Relaxed surfaces of TaRu7 (P-6m2)

Miller indices refer to the conventional cell with roughly a = 5.5 Å, c = 4.4 Å. A slab's termination, or an adsorbate's site, needn't be the most stable one. Unless it was free, the lattice is the bulk crystal's, which may come from another functional.

A (0001) slab (14 Ru and 2 Ta atoms), relaxed in RPBE with the first 8 atoms held:
16
Lattice="5.53 0 0 -2.765 4.7891 0 0 0 21.4694" pbc="T T F"
Ru 1.388 0.801 6.3
Ru 4.142 0.801 6.3
Ru 2.765 3.186 6.3
Ru 0 3.193 6.355
Ta 0 0 8.39
Ru -1.355 2.411 8.39
Ru 1.355 2.411 8.39
Ru 0 4.757 8.39
Ru 1.391 0.803 10.641
Ru 4.139 0.803 10.641
Ru 2.765 3.183 10.641
Ru 0 3.193 10.669
Ta 0 0 12.747
Ru -1.376 2.398 12.748
Ru 1.376 2.398 12.748
Ru 0 4.782 12.748

A (0001) slab (14 Ru and 2 Ta atoms), relaxed in RPBE with the first 8 atoms held:
16
Lattice="5.53 0 0 -2.765 4.7891 0 0 0 21.4694" pbc="T T F"
Ta 0 0 6.291
Ru -1.375 2.399 6.265
Ru 1.375 2.399 6.265
Ru 0 4.78 6.265
Ru 1.422 0.821 8.39
Ru 4.108 0.821 8.39
Ru 2.765 3.147 8.39
Ru 0 3.193 8.39
Ta 0 0 10.639
Ru -1.352 2.412 10.644
Ru 1.352 2.412 10.644
Ru 0 4.754 10.644
Ru 1.385 0.8 12.725
Ru 4.145 0.8 12.725
Ru 0 3.193 12.672
Ru 2.765 3.19 12.725

A (0001) slab with H added as an adsorbate (1 H, 42 Ru and 6 Ta atoms), relaxed in RPBE with the first 24 atoms held:
49
Lattice="0 9.5783 0 -8.295 4.7891 0 0 0 21.4694" pbc="T T F"
Ru -1.388 0.801 6.3
Ru -2.765 3.186 6.3
Ru -6.907 5.591 6.3
Ru -4.153 5.591 6.3
Ru -1.377 5.591 6.3
Ru -5.53 7.975 6.3
Ru 0 7.975 6.3
Ru -6.918 10.38 6.3
Ru -4.142 10.38 6.3
Ru -5.53 3.193 6.355
Ru 0 3.193 6.355
Ru -2.765 7.982 6.355
Ta 0 0 8.39
Ru -4.175 2.411 8.39
Ru -1.355 2.411 8.39
Ru -5.53 4.757 8.39
Ta -2.765 4.789 8.39
Ru 0 4.757 8.39
Ru -6.94 7.2 8.39
Ru -4.12 7.2 8.39
Ru -1.41 7.2 8.39
Ru -2.765 9.546 8.39
Ta -5.53 9.578 8.39
Ru -6.885 11.989 8.39
Ru -1.395 0.81 10.647
Ru -2.765 3.183 10.629
Ru -6.9 5.599 10.647
Ru -4.155 5.593 10.633
Ru -1.374 5.594 10.637
Ru -5.53 7.972 10.629
Ru 0 7.967 10.625
Ru -6.921 10.384 10.637
Ru -4.14 10.382 10.633
Ru 0 3.191 10.68
Ru -2.769 7.978 10.672
Ru -5.526 12.767 10.672
Ru -5.52 4.773 12.743
Ta -2.759 4.784 12.745
Ru 0 4.798 12.747
Ru -4.143 7.18 12.744
Ru -1.393 7.194 12.745
Ta -5.536 9.573 12.745
Ru -2.775 9.562 12.743
Ru -6.903 11.983 12.745
Ru -4.152 11.969 12.744
Ru -1.383 2.41 12.776
Ru -6.912 7.2 12.776
Ta 0 9.574 12.755
H 0 1.799 13.893

A (0001) slab with H added as an adsorbate (1 H, 42 Ru and 6 Ta atoms), relaxed in RPBE with the first 24 atoms held:
49
Lattice="0 9.5783 0 -8.295 4.7891 0 0 0 21.4694" pbc="T T F"
Ru -1.388 0.801 6.3
Ru -2.765 3.186 6.3
Ru -6.907 5.591 6.3
Ru -4.153 5.591 6.3
Ru -1.377 5.591 6.3
Ru -5.53 7.975 6.3
Ru 0 7.975 6.3
Ru -6.918 10.38 6.3
Ru -4.142 10.38 6.3
Ru -5.53 3.193 6.355
Ru 0 3.193 6.355
Ru -2.765 7.982 6.355
Ta 0 0 8.39
Ru -4.175 2.411 8.39
Ru -1.355 2.411 8.39
Ru -5.53 4.757 8.39
Ta -2.765 4.789 8.39
Ru 0 4.757 8.39
Ru -6.94 7.2 8.39
Ru -4.12 7.2 8.39
Ru -1.41 7.2 8.39
Ru -2.765 9.546 8.39
Ta -5.53 9.578 8.39
Ru -6.885 11.989 8.39
Ru -1.392 0.803 10.636
Ru -2.765 3.182 10.636
Ru -6.902 5.59 10.634
Ru -4.155 5.596 10.634
Ru -1.375 5.596 10.634
Ru -5.533 7.971 10.634
Ru -6.923 10.379 10.634
Ru -4.138 10.382 10.636
Ru -8.292 12.76 10.634
Ru -5.532 3.194 10.665
Ru -8.293 7.983 10.665
Ru -2.765 7.979 10.665
Ta -8.293 4.788 12.74
Ru -5.529 4.786 12.743
Ta -2.765 4.791 12.74
Ru -0.001 4.786 12.743
Ru -6.916 7.185 12.743
Ru -4.145 7.186 12.743
Ru -1.385 7.186 12.743
Ta -5.532 9.577 12.74
Ru -6.909 11.974 12.743
Ru -4.166 2.405 12.768
Ru -1.364 2.405 12.768
Ru -2.765 9.557 12.768
H -2.765 1.596 13.786

A (0001) slab with H added as an adsorbate (1 H, 42 Ru and 6 Ta atoms), relaxed in RPBE with the first 24 atoms held:
49
Lattice="0 9.5783 0 -8.295 4.7891 0 0 0 21.4694" pbc="T T F"
Ru -1.388 0.801 6.3
Ru -2.765 3.186 6.3
Ru -6.907 5.591 6.3
Ru -4.153 5.591 6.3
Ru -1.377 5.591 6.3
Ru -5.53 7.975 6.3
Ru 0 7.975 6.3
Ru -6.918 10.38 6.3
Ru -4.142 10.38 6.3
Ru -5.53 3.193 6.355
Ru 0 3.193 6.355
Ru -2.765 7.982 6.355
Ta 0 0 8.39
Ru -4.175 2.411 8.39
Ru -1.355 2.411 8.39
Ru -5.53 4.757 8.39
Ta -2.765 4.789 8.39
Ru 0 4.757 8.39
Ru -6.94 7.2 8.39
Ru -4.12 7.2 8.39
Ru -1.41 7.2 8.39
Ru -2.765 9.546 8.39
Ta -5.53 9.578 8.39
Ru -6.885 11.989 8.39
Ru -1.388 0.801 10.633
Ru -2.763 3.181 10.634
Ru -6.903 5.595 10.634
Ru -4.157 5.595 10.634
Ru -1.377 5.59 10.633
Ru -5.53 7.976 10.633
Ru -0.002 7.97 10.634
Ru -6.924 10.381 10.634
Ru -4.136 10.381 10.634
Ru -5.53 3.193 10.679
Ru 0 3.193 10.669
Ru -2.765 7.982 10.669
Ru -1.374 2.397 12.741
Ta -8.293 4.788 12.744
Ta -2.767 4.788 12.744
Ru -0.002 4.781 12.741
Ru -6.919 7.19 12.741
Ru -4.141 7.19 12.741
Ru -1.391 7.186 12.741
Ta -5.53 9.581 12.744
Ru -2.763 9.57 12.741
Ru -4.143 2.392 12.78
Ru -5.53 4.794 12.78
Ru -6.917 11.971 12.78
H -5.53 3.193 13.813

A (0001) slab with H added as an adsorbate (1 H, 42 Ru and 6 Ta atoms), relaxed in RPBE with the first 24 atoms held:
49
Lattice="0 9.5783 0 -8.295 4.7891 0 0 0 21.4694" pbc="T T F"
Ta 0 0 6.291
Ru -4.155 2.399 6.265
Ru -1.375 2.399 6.265
Ru -5.53 4.78 6.265
Ta -2.765 4.789 6.291
Ru 0 4.78 6.265
Ru -6.92 7.188 6.265
Ru -4.14 7.188 6.265
Ru -1.39 7.188 6.265
Ta -5.53 9.578 6.291
Ru -2.765 9.569 6.265
Ru -6.905 11.977 6.265
Ru -1.422 0.821 8.39
Ru -2.765 3.147 8.39
Ru -5.53 3.193 8.39
Ru 0 3.193 8.39
Ru -6.873 5.61 8.39
Ru -4.187 5.61 8.39
Ru -1.343 5.61 8.39
Ru -5.53 7.937 8.39
Ru 0 7.937 8.39
Ru -2.765 7.982 8.39
Ru -6.952 10.399 8.39
Ru -4.108 10.399 8.39
Ru -4.179 2.414 10.649
Ru -1.361 2.407 10.631
Ru -5.531 4.752 10.649
Ta -2.767 4.791 10.635
Ru 0 4.764 10.631
Ru -6.934 7.196 10.631
Ru -4.116 7.203 10.649
Ru -1.415 7.201 10.649
Ru -2.764 9.541 10.649
Ta -5.528 9.58 10.635
Ta 0 9.575 10.635
Ru -6.88 11.99 10.649
Ru -5.53 3.193 12.679
Ru -2.772 3.191 12.722
Ru 0 3.193 12.671
Ru -6.907 5.582 12.722
Ru -4.141 5.583 12.73
Ru -1.385 5.595 12.722
Ru -5.523 7.98 12.722
Ru -2.765 7.982 12.679
Ru 0 7.99 12.73
Ru -6.911 10.384 12.722
Ru -4.154 10.373 12.73
Ru -1.388 10.371 12.722
H 0 3.193 14.326

A (0001) slab with S added as an adsorbate (42 Ru, 1 S and 6 Ta atoms), relaxed in RPBE with the first 24 atoms held:
49
Lattice="0 9.5783 0 -8.295 4.7891 0 0 0 21.4694" pbc="T T F"
Ru -1.388 0.801 6.3
Ru -2.765 3.186 6.3
Ru -6.907 5.591 6.3
Ru -4.153 5.591 6.3
Ru -1.377 5.591 6.3
Ru -5.53 7.975 6.3
Ru 0 7.975 6.3
Ru -6.918 10.38 6.3
Ru -4.142 10.38 6.3
Ru -5.53 3.193 6.355
Ru 0 3.193 6.355
Ru -2.765 7.982 6.355
Ta 0 0 8.39
Ru -4.175 2.411 8.39
Ru -1.355 2.411 8.39
Ru -5.53 4.757 8.39
Ta -2.765 4.789 8.39
Ru 0 4.757 8.39
Ru -6.94 7.2 8.39
Ru -4.12 7.2 8.39
Ru -1.41 7.2 8.39
Ru -2.765 9.546 8.39
Ta -5.53 9.578 8.39
Ru -6.885 11.989 8.39
Ru -1.401 0.809 10.631
Ru -2.775 3.176 10.629
Ru -6.893 5.587 10.629
Ru -4.167 5.587 10.629
Ru -1.364 5.598 10.631
Ru -5.53 7.961 10.631
Ru -6.922 10.394 10.629
Ru -4.138 10.394 10.629
Ru -8.285 12.754 10.629
Ru -5.53 3.193 10.655
Ru 0 3.193 10.665
Ru -2.765 7.982 10.665
Ta -0.033 0.019 12.728
Ru -1.375 2.405 12.745
Ta -2.732 4.808 12.728
Ru -6.926 7.185 12.745
Ru -4.134 7.185 12.745
Ru -1.39 7.194 12.745
Ta -5.53 9.54 12.728
Ru -8.29 9.566 12.745
Ru -2.77 9.566 12.745
Ru -4.087 2.36 12.813
Ru -5.53 4.859 12.813
Ru -6.973 11.938 12.813
S -5.53 3.193 14.422

A (0001) slab with S added as an adsorbate (42 Ru, 1 S and 6 Ta atoms), relaxed in RPBE with the first 24 atoms held:
49
Lattice="0 9.5783 0 -8.295 4.7891 0 0 0 21.4694" pbc="T T F"
Ta 0 0 6.291
Ru -4.155 2.399 6.265
Ru -1.375 2.399 6.265
Ru -5.53 4.78 6.265
Ta -2.765 4.789 6.291
Ru 0 4.78 6.265
Ru -6.92 7.188 6.265
Ru -4.14 7.188 6.265
Ru -1.39 7.188 6.265
Ta -5.53 9.578 6.291
Ru -2.765 9.569 6.265
Ru -6.905 11.977 6.265
Ru -1.422 0.821 8.39
Ru -2.765 3.147 8.39
Ru -5.53 3.193 8.39
Ru 0 3.193 8.39
Ru -6.873 5.61 8.39
Ru -4.187 5.61 8.39
Ru -1.343 5.61 8.39
Ru -5.53 7.937 8.39
Ru 0 7.937 8.39
Ru -2.765 7.982 8.39
Ru -6.952 10.399 8.39
Ru -4.108 10.399 8.39
Ta 0 0 10.629
Ru -4.176 2.412 10.641
Ru -1.354 2.412 10.642
Ru -5.529 4.756 10.641
Ru -0.001 4.756 10.642
Ru -6.937 7.198 10.641
Ru -4.118 7.2 10.641
Ru -1.412 7.199 10.641
Ta -5.53 9.578 10.629
Ru -2.765 9.55 10.642
Ru -6.888 11.987 10.642
Ta -2.765 4.789 10.674
Ru -6.901 5.6 12.72
Ru -8.252 7.957 12.674
Ru -5.536 7.966 12.72
Ru -2.764 8.029 12.673
Ru -6.924 10.389 12.72
Ru -4.132 10.38 12.72
Ru -1.399 10.38 12.72
Ru -5.571 12.747 12.673
Ru -8.29 12.756 12.72
Ru -2.766 3.062 12.796
Ru -4.261 5.653 12.797
Ru -1.269 5.654 12.796
S -2.764 4.789 14.325

A (10-10) slab (21 Ru and 3 Ta atoms), relaxed in r2SCAN with the first 8 atoms held:
24
Lattice="4.3305 0 0 0 5.4666 0 0 0 27.5315" pbc="T T F"
Ru 2.165 1.407 12.184
Ru 2.165 4.059 12.184
Ta 0 0 12.997
Ru 0 2.733 13.03
Ru 2.165 0 14.622
Ru 2.165 2.733 14.575
Ru 0 1.395 15.347
Ru 0 4.071 15.347
Ru 2.165 1.319 7.543
Ru 2.165 4.147 7.543
Ru 0 0 8.292
Ta 0 2.733 8.298
Ru 2.165 0 9.817
Ru 2.165 2.733 9.839
Ru 0 1.345 10.598
Ru 0 4.122 10.598
Ru 2.165 1.326 16.947
Ru 2.165 4.141 16.947
Ta 0 2.733 17.738
Ru 0 0 17.769
Ru 2.165 0 19.245
Ru 2.165 2.733 19.34
Ru 0 1.347 19.992
Ru 0 4.119 19.992

A (20-21) slab (35 Ru and 5 Ta atoms), relaxed in r2SCAN with the first 8 atoms held:
40
Lattice="5.4666 0 0 2.7333 9.8705 0 0 0 23.6101" pbc="T T F"
Ta 2.733 1.529 11.619
Ru 5.467 1.513 11.648
Ru 4.071 6.472 11.604
Ru 6.862 6.472 11.604
Ru 1.326 3.819 11.944
Ru 4.141 3.819 11.944
Ru 2.733 8.743 11.965
Ru 5.467 8.72 12.006
Ru 4.123 8.742 7.55
Ru 6.81 8.742 7.55
Ru 2.733 3.815 7.562
Ta 5.467 3.834 7.564
Ru 2.733 1.124 7.904
Ru 5.467 1.102 7.854
Ru 4.051 6.082 7.852
Ru 6.882 6.082 7.852
Ru 1.39 2.666 9.515
Ru 4.077 2.666 9.515
Ru 2.733 7.601 9.562
Ta 5.467 7.607 9.563
Ru 1.33 0.013 9.833
Ru 4.137 0.013 9.833
Ru 2.733 4.933 9.852
Ru 5.467 4.911 9.87
Ru 1.311 0.424 13.733
Ru 4.156 0.424 13.733
Ta 2.733 5.328 13.715
Ru 5.467 5.302 13.738
Ru 5.467 2.674 13.976
Ru 4.154 7.633 14.04
Ru 6.779 7.633 14.04
Ru 2.733 2.655 14.083
Ru 1.324 4.217 15.735
Ru 4.143 4.217 15.735
Ta 2.733 8.935 15.767
Ru 5.467 9.268 15.756
Ru 5.467 6.474 15.946
Ru 1.301 1.556 16.002
Ru 4.166 1.556 16.002
Ru 2.733 6.393 16.064

A (0001) slab (21 Ru and 3 Ta atoms), relaxed in r2SCAN with the first 8 atoms held:
24
Lattice="5.4666 0 0 -2.7333 4.7342 0 0 0 25.7263" pbc="T T F"
Ta 0 0 11.781
Ru -1.338 2.384 11.781
Ru 1.338 2.384 11.781
Ru 0 4.701 11.781
Ru 1.407 0.813 13.946
Ru 4.059 0.813 13.946
Ru 2.733 3.109 13.946
Ru 0 3.156 13.946
Ta 0 0 7.528
Ru 2.733 0.003 7.512
Ru 1.369 2.366 7.512
Ru 4.097 2.366 7.512
Ru 1.377 0.795 9.589
Ru 4.089 0.795 9.589
Ru 2.733 3.144 9.589
Ru 0 3.156 9.592
Ta 0 0 16.108
Ru -1.342 2.381 16.153
Ru 1.342 2.381 16.153
Ru 0 4.705 16.153
Ru 0 3.156 18.147
Ru 1.389 0.802 18.201
Ru 4.078 0.802 18.201
Ru 2.733 3.131 18.201

A (10-12) slab (42 Ru and 6 Ta atoms), relaxed in r2SCAN with the first 20 atoms held:
48
Lattice="5.4666 0 0 0 10.4117 0 0 0 26.061" pbc="T T F"
Ru 1.338 5.77 10.735
Ru 4.129 5.77 10.735
Ru 1.326 9.547 11.388
Ru 4.141 9.547 11.388
Ta 0 3.602 11.726
Ru 2.733 3.572 11.74
Ru 2.733 7.33 12.402
Ru 0 7.373 12.382
Ru 1.395 1.465 12.704
Ru 4.071 1.465 12.704
Ru 1.407 5.242 13.357
Ru 4.059 5.242 13.357
Ru 0 9.679 13.709
Ta 2.733 9.709 13.695
Ru 0 3.025 14.371
Ru 2.733 3.068 14.352
Ru 1.338 7.571 14.673
Ru 4.129 7.571 14.673
Ru 1.326 0.937 15.326
Ru 4.141 0.937 15.326
Ru 1.342 7.738 7.618
Ru 4.125 7.738 7.618
Ru 2.733 1.751 7.95
Ta 0 1.797 7.974
Ru 2.733 5.624 8.537
Ru 0 5.624 8.576
Ru 1.397 10.061 8.714
Ru 4.069 10.061 8.714
Ru 1.386 3.473 9.379
Ru 4.081 3.473 9.379
Ru 0 7.872 9.77
Ta 2.733 7.911 9.792
Ru 0 1.203 10.376
Ru 2.733 1.213 10.44
Ta 0 5.389 15.627
Ru 2.733 5.449 15.706
Ru 0 9.212 16.271
Ru 2.733 9.161 16.314
Ru 1.387 3.264 16.718
Ru 4.08 3.264 16.718
Ru 1.372 6.992 17.335
Ru 4.095 6.992 17.335
Ta 2.733 1.09 17.542
Ru 0 1.01 17.578
Ru 0 4.924 18.128
Ru 2.733 4.928 18.102
Ru 1.37 9.33 18.437
Ru 4.097 9.33 18.437

A (11-21) slab (35 Ru and 5 Ta atoms), relaxed in r2SCAN with the first 16 atoms held:
40
Lattice="6.974 0 0 0.5466 6.9526 0 0 0 25.3599" pbc="T T F"
Ru 2.187 5.223 10.927
Ru 5.378 1.726 10.976
Ru 0.788 2.942 10.951
Ru 4.58 6.383 10.951
Ru 1.891 0.642 12.142
Ta 3.236 2.991 12.107
Ru 5.683 4.147 12.073
Ru 6.973 6.492 12.107
Ru 4.329 0.756 13.239
Ru 6.723 1.917 13.263
Ru 1.093 4.212 13.287
Ru 3.477 5.427 13.263
Ru 2.142 2.025 14.419
Ta 5.925 5.477 14.419
Ru 1.398 6.633 14.384
Ru 4.58 3.128 14.453
Ru 1.641 1.513 7.639
Ru 4.022 2.64 7.625
Ru 0.849 6.137 7.58
Ta 5.441 5.04 7.667
Ru 6.521 2.686 8.54
Ru 5.043 0.463 8.649
Ru 3.208 6.152 8.633
Ru 1.887 3.922 8.712
Ta 0.526 0.494 9.808
Ru 2.994 1.651 9.782
Ru 4.266 3.981 9.786
Ru 6.712 5.07 9.816
Ru 7.071 3.235 15.547
Ru 2.483 4.404 15.503
Ru 5.621 0.99 15.595
Ru 3.784 6.734 15.585
Ta 1.056 0.886 16.726
Ru 3.449 2.179 16.724
Ru 4.859 4.486 16.764
Ru 7.234 5.592 16.782
Ru 5.975 2.378 17.727
Ru 1.408 3.386 17.717
Ru 2.737 5.66 17.74
Ru 5.105 6.92 17.677

A (30-31) slab (49 Ru and 7 Ta atoms), relaxed in r2SCAN with the first 24 atoms held:
56
Lattice="5.4666 0 0 2.7333 13.8273 0 0 0 24.6037" pbc="T T F"
Ta 2.733 6.517 10.437
Ru 4.141 8.829 10.415
Ru 6.793 8.829 10.415
Ru 5.467 6.505 10.469
Ru 1.338 1.643 11.163
Ru 4.129 1.643 11.163
Ru 2.733 3.926 11.223
Ru 5.467 3.942 11.179
Ta 2.733 10.585 11.92
Ru 4.141 12.898 11.898
Ru 6.793 12.898 11.898
Ru 5.467 10.574 11.951
Ru 1.338 5.712 12.646
Ru 4.129 5.712 12.646
Ru 2.733 7.995 12.706
Ru 5.467 8.011 12.661
Ru 2.733 0.816 13.434
Ta 5.467 0.827 13.403
Ru 1.407 3.14 13.381
Ru 4.059 3.14 13.381
Ru 4.129 9.781 14.129
Ru 6.805 9.781 14.129
Ru 5.467 12.08 14.144
Ru 2.733 12.064 14.188
Ru 1.341 0.656 7.574
Ru 4.126 0.656 7.574
Ru 2.733 12.228 7.599
Ta 5.467 12.219 7.582
Ru 4.082 7.366 8.302
Ru 6.851 7.366 8.302
Ru 2.733 9.625 8.329
Ru 5.467 9.613 8.291
Ta 2.733 2.48 9.01
Ru 5.467 2.471 8.986
Ru 1.316 4.776 8.997
Ru 4.151 4.776 8.997
Ru 4.085 11.402 9.691
Ru 6.848 11.402 9.691
Ru 2.733 13.677 9.692
Ru 5.467 13.683 9.698
Ru 2.733 4.901 14.91
Ta 5.467 4.903 14.894
Ru 4.058 7.222 14.878
Ru 6.875 7.222 14.878
Ru 2.733 2.314 15.523
Ru 1.385 0.057 15.588
Ru 4.081 0.057 15.588
Ru 5.467 2.276 15.652
Ru 4.154 11.254 16.239
Ru 6.78 11.254 16.239
Ru 2.733 9.087 16.314
Ta 5.467 8.802 16.369
Ru 2.733 6.36 16.931
Ru 1.402 4.103 16.994
Ru 4.064 4.103 16.994
Ru 5.467 6.328 17.037

A (10-11) slab (28 Ru and 4 Ta atoms), relaxed in r2SCAN with the first 12 atoms held:
32
Lattice="5.4666 0 0 2.7333 6.4161 0 0 0 27.1441" pbc="T T F"
Ru 2.733 3.22 11.722
Ru 5.467 3.185 11.753
Ru 2.733 5.821 12.276
Ta 5.467 5.846 12.254
Ru 1.326 1.491 13.303
Ru 4.141 1.491 13.303
Ru 4.071 4.111 13.841
Ru 6.862 4.111 13.841
Ru 2.733 6.143 14.917
Ru 5.467 6.108 14.949
Ta 2.733 2.353 15.45
Ru 5.467 2.328 15.472
Ru 4.109 4.672 7.602
Ru 6.824 4.672 7.602
Ru 2.733 0.249 8.635
Ru 5.467 0.21 8.581
Ru 2.733 2.912 9.022
Ta 5.467 2.91 9.044
Ru 4.062 4.951 10.094
Ru 6.871 4.951 10.094
Ru 1.385 1.178 10.64
Ru 4.082 1.178 10.64
Ru 4.144 4.43 16.489
Ru 6.789 4.43 16.489
Ru 1.314 0.639 17.079
Ru 4.153 0.639 17.079
Ru 5.467 2.658 18.054
Ru 2.733 2.571 18.203
Ta 2.733 5.197 18.561
Ru 5.467 5.343 18.62
Ru 1.358 0.912 19.564
Ru 4.109 0.912 19.564

A (10-13) slab (56 Ru and 8 Ta atoms), relaxed in r2SCAN with the first 24 atoms held:
64
Lattice="5.4666 0 0 2.7333 14.8481 0 0 0 25.7296" pbc="T T F"
Ru 1.338 3.543 10.897
Ru 4.129 3.543 10.897
Ru 2.733 9.442 11.362
Ru 5.467 9.397 11.376
Ru 2.733 1.231 11.602
Ta 5.467 1.263 11.592
Ru 1.326 7.2 12.046
Ru 4.141 7.2 12.046
Ru 4.129 13.863 12.278
Ru 6.805 13.863 12.278
Ru 5.467 4.913 12.743
Ru 2.733 4.869 12.757
Ru 2.733 11.551 12.983
Ta 5.467 11.583 12.973
Ru 1.407 2.672 13.426
Ru 4.059 2.672 13.426
Ru 4.071 9.334 13.659
Ru 6.862 9.334 13.659
Ru 5.467 0.34 14.137
Ru 2.733 0.385 14.124
Ru 5.467 7.023 14.363
Ta 2.733 7.054 14.354
Ru 4.059 12.991 14.807
Ru 6.874 12.991 14.807
Ta 2.733 14.816 7.641
Ru 5.467 14.769 7.593
Ru 1.343 5.905 8.066
Ru 4.123 5.905 8.066
Ru 4.108 12.597 8.216
Ru 6.825 12.597 8.216
Ru 2.733 3.679 8.707
Ru 5.467 3.702 8.739
Ru 2.733 10.319 8.914
Ta 5.467 10.312 8.921
Ru 1.381 1.441 9.25
Ru 4.085 1.441 9.25
Ru 4.076 8.062 9.486
Ru 6.857 8.062 9.486
Ru 2.733 13.942 9.981
Ru 5.467 13.916 9.986
Ta 2.733 5.792 10.234
Ru 5.467 5.766 10.224
Ru 4.08 11.705 10.662
Ru 6.853 11.705 10.662
Ru 1.343 4.815 15.076
Ru 4.124 4.815 15.076
Ru 2.733 10.742 15.459
Ru 5.467 10.685 15.485
Ta 5.467 2.507 15.721
Ru 2.733 2.537 15.757
Ru 4.109 8.394 16.218
Ru 6.824 8.394 16.218
Ru 1.383 0.26 16.498
Ru 4.084 0.26 16.498
Ru 5.467 6.182 16.748
Ru 2.733 6.183 16.801
Ta 5.467 12.838 17.009
Ru 2.733 12.743 17.051
Ru 1.371 3.875 17.489
Ru 4.096 3.875 17.489
Ru 4.096 10.556 17.615
Ru 6.838 10.556 17.615
Ru 2.733 1.735 18.085
Ru 5.467 1.707 18.131
